Relaxed structures from a DFT study of gaseous FeCp(NH2); name: amido(cyclopentadienyl)iron

They can include metastable forms and fragments. An ion may have rearranged or come apart. Learned potentials proposed many of the starting structures.

The neutral form of FeCp(NH2) (5 C, 1 Fe, 7 H and 1 N atoms, quintet), relaxed in ωB97X-D3(BJ):
14
pbc="F F F"
Fe 0.402 -0.79 0.183
C 0.497 1.165 -0.946
C -0.76 0.588 -1.288
C -1.533 0.478 -0.103
C -0.76 0.985 0.98
C 0.496 1.42 0.459
H 1.306 1.396 -1.639
H -1.069 0.274 -2.285
H -2.539 0.065 -0.032
H -1.08 1.05 2.02
H 1.3 1.887 1.027
N 1.087 -2.489 0.47
H 0.871 -3.083 1.258
H 1.781 -2.946 -0.104

The anion of FeCp(NH2) (5 C, 1 Fe, 7 H and 1 N atoms, charge -1, quartet), relaxed in ωB97X-D3(BJ):
14
pbc="F F F"
Fe -0.763 -0.144 -0.638
C -0.132 1.021 1.196
C -0.034 -0.361 1.547
C 1.067 -0.916 0.834
C 1.645 0.109 0.046
C 0.906 1.304 0.258
H -0.838 1.742 1.611
H -0.664 -0.888 2.266
H 1.39 -1.959 0.866
H 2.481 -0.011 -0.648
H 1.108 2.273 -0.204
N -2.06 -0.553 -2.007
H -1.931 -0.079 -2.896
H -2.176 -1.537 -2.232

The neutral form of Fe(NH2) (1 Fe, 2 H and 1 N atoms, sextet), relaxed in ωB97X-D3(BJ):
4
pbc="F F F"
Fe -0.78 0.57 -1.393
N 0.08 -0.057 0.142
H 0.744 0.461 0.701
H -0.044 -0.974 0.551

The cation of Fe(NH2) (1 Fe, 2 H and 1 N atoms, charge +1, quintet), relaxed in ωB97X-D3(BJ):
4
pbc="F F F"
Fe -0.756 0.55 -1.337
N 0.073 -0.053 0.128
H 0.766 0.464 0.658
H -0.083 -0.961 0.551

The anion of Fe(NH2) (1 Fe, 2 H and 1 N atoms, charge -1, quintet), relaxed in ωB97X-D3(BJ):
4
pbc="F F F"
Fe -0.641 0.493 -1.502
N -0.063 0.02 0.278
H 0.779 0.44 0.658
H -0.076 -0.953 0.566
